Relaxed structures from a DFT study of these cases:
- interstitial H in Ta (Im-3m)
- off-center H on Ta's site in Ta (Im-3m)

They can include metastable forms and reference structures, such as a clean host or a free molecule. Learned potentials proposed many of the starting structures, and made any amorphous part.

A periodic cell (1 H and 216 Ta atoms), relaxed in r2SCAN:
217
Lattice="-9.9163 9.9163 9.9163 9.9163 -9.9163 9.9163 9.9163 9.9163 -9.9163" pbc="T T T"
Ta 6.61 6.609 -6.609
Ta 9.918 6.606 -6.607
Ta 13.22 6.606 -6.607
Ta 6.61 9.917 -6.61
Ta 4.96 4.96 -4.959
Ta 8.264 4.957 -4.957
Ta 11.569 4.956 -4.956
Ta 4.959 8.265 -4.958
Ta 8.265 8.264 -4.958
Ta 4.958 11.568 -4.959
Ta 6.611 3.305 -3.304
Ta 9.916 3.305 -3.305
Ta 13.222 3.305 -3.305
Ta 3.306 6.614 -3.306
Ta 6.612 6.612 -3.305
Ta 9.917 6.61 -3.305
Ta 3.305 9.916 -3.306
Ta 6.611 9.917 -3.306
Ta 3.305 13.22 -3.307
Ta 4.962 1.653 -1.651
Ta 8.264 1.652 -1.653
Ta 11.569 1.654 -1.653
Ta 14.874 1.652 -1.653
Ta 18.176 1.653 -1.651
Ta 4.962 4.963 -1.651
Ta 8.264 4.959 -1.652
Ta 11.569 4.958 -1.652
Ta 1.653 8.264 -1.653
Ta 4.959 8.266 -1.653
Ta 8.264 8.265 -1.653
Ta 1.653 11.569 -1.653
Ta 4.958 11.569 -1.653
Ta 4.958 14.871 -1.653
Ta 9.916 0.001 0
Ta 13.222 0.001 0
H 1.653 0.826 0
Ta 3.316 3.329 0
Ta 6.612 3.306 0
Ta 9.916 3.306 0
Ta 13.222 3.306 0
Ta 3.307 6.615 0
Ta 6.613 6.613 0
Ta 9.917 6.611 0
Ta 0 9.916 0
Ta 3.306 9.916 0
Ta 6.611 9.918 0
Ta 0 13.221 0
Ta 3.306 13.221 0
Ta 3.308 16.522 0
Ta 8.266 -1.653 1.653
Ta 11.569 -1.651 1.652
Ta 14.872 -1.653 1.653
Ta 1.653 1.689 1.709
Ta 4.962 1.653 1.651
Ta 8.264 1.652 1.653
Ta 11.569 1.654 1.653
Ta 14.874 1.652 1.653
Ta 18.176 1.653 1.651
Ta 1.653 4.964 1.655
Ta 4.962 4.963 1.651
Ta 8.264 4.959 1.652
Ta 11.569 4.958 1.652
Ta -1.654 8.266 1.653
Ta 1.653 8.264 1.653
Ta 4.959 8.266 1.653
Ta 8.264 8.265 1.653
Ta -1.653 11.569 1.653
Ta 1.653 11.569 1.653
Ta 4.958 11.569 1.653
Ta -1.653 14.871 1.653
Ta 1.653 14.871 1.655
Ta 4.958 14.871 1.653
Ta 1.653 18.156 1.664
Ta 6.612 -3.307 3.307
Ta 9.917 -3.304 3.304
Ta 13.221 -3.304 3.304
Ta 0.002 -0.001 3.309
Ta 3.304 -0.001 3.309
Ta 6.612 0 3.307
Ta 9.917 0.001 3.306
Ta 13.221 0.001 3.306
Ta -0.004 3.316 3.317
Ta 3.31 3.316 3.317
Ta 6.611 3.305 3.304
Ta 9.916 3.305 3.305
Ta 13.222 3.305 3.305
Ta -3.307 6.612 3.305
Ta -0.001 6.614 3.306
Ta 3.306 6.614 3.306
Ta 6.612 6.612 3.305
Ta 9.917 6.61 3.305
Ta -3.306 9.917 3.306
Ta 0 9.916 3.306
Ta 3.305 9.916 3.306
Ta 6.611 9.917 3.306
Ta -3.305 13.221 3.306
Ta 0 13.22 3.307
Ta 3.305 13.22 3.307
Ta 4.958 -4.96 4.96
Ta 8.262 -4.956 4.957
Ta 11.569 -4.952 4.952
Ta 1.653 -1.654 4.959
Ta 4.957 -1.652 4.959
Ta 8.263 -1.652 4.959
Ta 11.569 -1.651 4.957
Ta -1.654 1.652 4.959
Ta 1.653 1.657 4.961
Ta 4.959 1.652 4.959
Ta 8.263 1.652 4.958
Ta 11.569 1.651 4.958
Ta -4.958 4.957 4.957
Ta -1.655 4.96 4.959
Ta 1.653 4.965 4.964
Ta 4.96 4.96 4.959
Ta 8.264 4.957 4.957
Ta 11.569 4.956 4.956
Ta -1.653 8.265 4.958
Ta 1.653 8.265 4.959
Ta 4.959 8.265 4.958
Ta 8.265 8.264 4.958
Ta -4.957 11.569 4.957
Ta -1.653 11.568 4.959
Ta 1.653 11.568 4.959
Ta 4.958 11.568 4.959
Ta 6.61 -6.612 6.612
Ta 9.912 -6.601 6.599
Ta 13.226 -6.601 6.599
Ta 3.305 -3.306 6.611
Ta 6.609 -3.304 6.611
Ta 9.916 -3.302 6.611
Ta 0 0 6.612
Ta 3.306 0 6.612
Ta 6.611 0.001 6.611
Ta 9.917 0 6.611
Ta -3.306 3.304 6.61
Ta 0 3.306 6.613
Ta 3.306 3.306 6.613
Ta 6.611 3.304 6.61
Ta 9.916 3.303 6.61
Ta -3.304 6.609 6.609
Ta 0 6.612 6.612
Ta 3.305 6.612 6.612
Ta 6.61 6.609 6.609
Ta 9.918 6.606 6.607
Ta 13.22 6.606 6.607
Ta -3.304 9.917 6.61
Ta 0 9.917 6.611
Ta 3.305 9.917 6.611
Ta 6.61 9.917 6.61
Ta 4.958 -4.958 8.264
Ta 8.26 -4.954 8.265
Ta 11.569 -4.953 8.261
Ta 1.653 -1.653 8.263
Ta 4.957 -1.652 8.263
Ta 8.262 -1.651 8.264
Ta -1.653 1.652 8.264
Ta 1.653 1.651 8.263
Ta 4.958 1.652 8.264
Ta 8.264 1.653 8.264
Ta -1.652 4.957 8.264
Ta 1.653 4.959 8.265
Ta 4.957 4.957 8.264
Ta 8.263 4.955 8.263
Ta 11.569 4.954 8.262
Ta 11.569 8.24 8.253
Ta -4.947 8.253 8.259
Ta -1.651 8.263 8.264
Ta 1.653 8.265 8.264
Ta 4.956 8.263 8.264
Ta 8.252 8.253 8.259
Ta 6.61 -6.61 9.916
Ta 9.905 -6.587 9.916
Ta 3.305 -3.305 9.916
Ta 6.609 -3.303 9.916
Ta 9.914 -3.301 9.916
Ta 0 -0.001 9.916
Ta 3.305 -0.001 9.916
Ta 6.61 0.001 9.916
Ta -3.305 3.304 9.916
Ta 0 3.304 9.916
Ta 3.305 3.304 9.916
Ta 6.61 3.304 9.916
Ta -3.3 6.604 9.916
Ta 0.002 6.61 9.916
Ta 3.304 6.61 9.916
Ta 6.605 6.604 9.916
Ta 9.914 6.605 9.916
Ta -6.555 9.88 9.916
Ta -3.303 9.912 9.916
Ta 6.608 9.912 9.916
Ta 9.86 9.88 9.916
Ta 4.958 -4.958 11.569
Ta 8.26 -4.954 11.567
Ta 1.653 -1.653 11.57
Ta 4.957 -1.652 11.569
Ta -1.653 1.652 11.569
Ta 1.653 1.651 11.57
Ta 4.958 1.652 11.569
Ta -1.652 4.957 11.569
Ta 1.653 4.959 11.568
Ta 4.957 4.957 11.569
Ta -4.947 8.253 11.573
Ta 8.252 8.253 11.573
Ta 6.61 -6.612 13.22
Ta 3.305 -3.306 13.221
Ta 0 0 13.221
Ta 3.306 0 13.221
Ta -3.306 3.304 13.222
Ta 0 3.306 13.22
Ta 3.306 3.306 13.22
Ta 1.653 -1.654 14.874
Ta 4.957 -1.652 14.874
Ta -1.654 1.652 14.873
Ta 1.653 1.657 14.872
Ta 0.002 -0.001 16.523
Ta 3.304 -0.001 16.523
Ta 1.653 1.689 18.124

A periodic cell (1 H and 215 Ta atoms), relaxed in r2SCAN:
216
Lattice="-9.9163 9.9163 9.9163 9.9163 -9.9163 9.9163 9.9163 9.9163 -9.9163" pbc="T T T"
Ta 8.321 11.491 -8.321
Ta 9.916 6.634 -6.635
Ta 6.631 9.915 -6.631
Ta 6.625 13.202 -6.625
Ta 4.958 4.957 -4.958
Ta 8.267 4.966 -4.966
Ta 11.566 4.966 -4.966
Ta 4.965 8.266 -4.965
Ta 8.256 8.254 -4.963
Ta 11.577 8.254 -4.963
Ta 4.964 11.564 -4.964
Ta 8.254 11.575 -4.965
Ta 6.606 3.305 -3.304
Ta 9.916 3.308 -3.307
Ta 13.227 3.305 -3.304
Ta 3.304 6.605 -3.304
Ta 6.611 6.611 -3.311
Ta 9.916 6.615 -3.31
Ta 3.307 9.917 -3.307
Ta 6.616 9.915 -3.308
Ta 3.305 13.226 -3.305
Ta 3.288 16.542 -3.288
Ta 8.269 1.655 -1.655
Ta 11.564 1.655 -1.655
Ta 1.656 4.958 -1.656
Ta 8.261 4.958 -1.656
Ta 11.572 4.958 -1.656
Ta 1.655 8.272 -1.655
Ta 4.958 8.26 -1.656
Ta 1.656 11.564 -1.656
Ta 4.959 11.572 -1.656
Ta 1.66 14.88 -1.66
Ta 4.949 4.951 -1.648
Ta 8.262 8.261 -1.647
Ta 1.57 18.258 -1.57
Ta 3.385 0 0
Ta 6.616 -0.001 0
Ta 9.916 0 0
Ta 13.216 -0.001 0
Ta 16.447 0 0
H 0 1.452 0
Ta 3.287 3.283 0
Ta 6.607 3.302 0
Ta 9.916 3.312 0
Ta 13.226 3.302 0
Ta 16.546 3.283 0
Ta 0 3.372 0
Ta 0 6.628 0
Ta 3.301 6.609 0
Ta 6.607 6.608 0
Ta 9.916 6.605 0
Ta 0 9.921 0
Ta 3.313 9.917 0
Ta 6.606 9.916 0
Ta 0 13.215 0
Ta 3.302 13.226 0
Ta 0 16.45 0
Ta 1.595 1.575 1.595
Ta 4.949 4.951 1.648
Ta 8.262 8.261 1.647
Ta -1.57 18.258 1.57
Ta 1.57 18.258 1.57
Ta 8.27 -1.655 1.655
Ta 11.563 -1.655 1.655
Ta 4.951 1.659 1.663
Ta 8.269 1.655 1.655
Ta 11.564 1.655 1.655
Ta 14.881 1.659 1.663
Ta -1.656 4.958 1.656
Ta 1.656 4.958 1.656
Ta 8.261 4.958 1.656
Ta 11.572 4.958 1.656
Ta -1.655 8.272 1.655
Ta 1.655 8.272 1.655
Ta 4.958 8.26 1.656
Ta -1.656 11.564 1.656
Ta 1.656 11.564 1.656
Ta 4.959 11.572 1.656
Ta -1.66 14.88 1.66
Ta 1.66 14.88 1.66
Ta 6.606 -3.305 3.305
Ta 9.916 -3.308 3.309
Ta 13.227 -3.305 3.305
Ta 3.286 -0.001 3.286
Ta 6.608 -0.002 3.301
Ta 9.916 0 3.311
Ta 13.224 -0.002 3.301
Ta 0 3.283 3.287
Ta 3.291 3.285 3.291
Ta 6.606 3.305 3.304
Ta 9.916 3.308 3.307
Ta 13.227 3.305 3.304
Ta -3.304 6.605 3.304
Ta 0 6.609 3.301
Ta 3.304 6.605 3.304
Ta 6.611 6.611 3.311
Ta 9.916 6.615 3.31
Ta -3.307 9.917 3.307
Ta 0 9.917 3.313
Ta 3.307 9.917 3.307
Ta 6.616 9.915 3.308
Ta -3.305 13.226 3.305
Ta 0 13.226 3.302
Ta 3.305 13.226 3.305
Ta -3.288 16.542 3.288
Ta 3.288 16.542 3.288
Ta 0 0 3.385
Ta -1.648 4.951 4.949
Ta 1.648 4.951 4.949
Ta 4.958 -4.959 4.958
Ta 8.268 -4.966 4.967
Ta 11.565 -4.966 4.967
Ta 4.951 -1.65 4.951
Ta 8.26 -1.657 4.958
Ta 11.573 -1.657 4.958
Ta 4.952 1.648 4.952
Ta 1.663 1.659 4.951
Ta 8.261 1.656 4.958
Ta 11.572 1.656 4.958
Ta -4.958 4.957 4.958
Ta 4.958 4.957 4.958
Ta 8.267 4.966 4.966
Ta 11.566 4.966 4.966
Ta -4.965 8.266 4.965
Ta -1.656 8.26 4.958
Ta 1.656 8.26 4.958
Ta 4.965 8.266 4.965
Ta 8.256 8.254 4.963
Ta 11.577 8.254 4.963
Ta -4.964 11.564 4.964
Ta -1.656 11.572 4.959
Ta 1.656 11.572 4.959
Ta 4.964 11.564 4.964
Ta 8.254 11.575 4.965
Ta 3.305 -3.305 6.606
Ta 6.612 -3.311 6.612
Ta 9.916 -3.308 6.615
Ta 0 -0.001 6.616
Ta 3.301 -0.002 6.608
Ta 6.609 0.001 6.609
Ta 9.916 0.001 6.604
Ta -3.304 3.305 6.606
Ta 0 3.302 6.607
Ta 3.304 3.305 6.606
Ta 6.612 3.31 6.612
Ta 9.916 3.309 6.615
Ta -3.311 6.611 6.611
Ta 0 6.608 6.607
Ta 3.311 6.611 6.611
Ta 6.628 6.626 6.628
Ta 9.916 6.634 6.635
Ta -6.631 9.915 6.631
Ta -3.308 9.915 6.616
Ta 0 9.916 6.606
Ta 3.308 9.915 6.616
Ta 6.631 9.915 6.631
Ta -6.625 13.202 6.625
Ta 6.625 13.202 6.625
Ta 4.967 -4.966 8.268
Ta 8.26 -4.959 8.26
Ta 1.655 -1.655 8.27
Ta 4.958 -1.657 8.26
Ta 8.261 -1.645 8.261
Ta 8.261 1.648 8.261
Ta -1.655 1.655 8.269
Ta 1.655 1.655 8.269
Ta 4.958 1.656 8.261
Ta -4.966 4.966 8.267
Ta -1.656 4.958 8.261
Ta 1.656 4.958 8.261
Ta 4.966 4.966 8.267
Ta 8.256 4.964 8.256
Ta -4.963 8.254 8.256
Ta -1.647 8.261 8.262
Ta 1.647 8.261 8.262
Ta 4.963 8.254 8.256
Ta 8.346 8.342 8.346
Ta -8.321 11.491 8.321
Ta 8.321 11.491 8.321
Ta -4.965 11.575 8.254
Ta 4.965 11.575 8.254
Ta 3.309 -3.308 9.916
Ta 6.615 -3.308 9.916
Ta 0 0 9.916
Ta 3.311 0 9.916
Ta 6.604 0.001 9.916
Ta -3.307 3.308 9.916
Ta 0 3.312 9.916
Ta 3.307 3.308 9.916
Ta 6.615 3.309 9.916
Ta -6.635 6.634 9.916
Ta -3.31 6.615 9.916
Ta 0 6.605 9.916
Ta 3.31 6.615 9.916
Ta 6.635 6.634 9.916
Ta 4.967 -4.966 11.565
Ta 1.655 -1.655 11.563
Ta 4.958 -1.657 11.573
Ta -1.655 1.655 11.564
Ta 1.655 1.655 11.564
Ta 4.958 1.656 11.572
Ta -4.966 4.966 11.566
Ta -1.656 4.958 11.572
Ta 1.656 4.958 11.572
Ta 4.966 4.966 11.566
Ta -4.963 8.254 11.577
Ta 4.963 8.254 11.577
Ta 3.305 -3.305 13.227
Ta 0 -0.001 13.216
Ta 3.301 -0.002 13.224
Ta -3.304 3.305 13.227
Ta 0 3.302 13.226
Ta 3.304 3.305 13.227
Ta 1.663 1.659 14.881
Ta 0 0 16.447
Ta 0 3.283 16.546
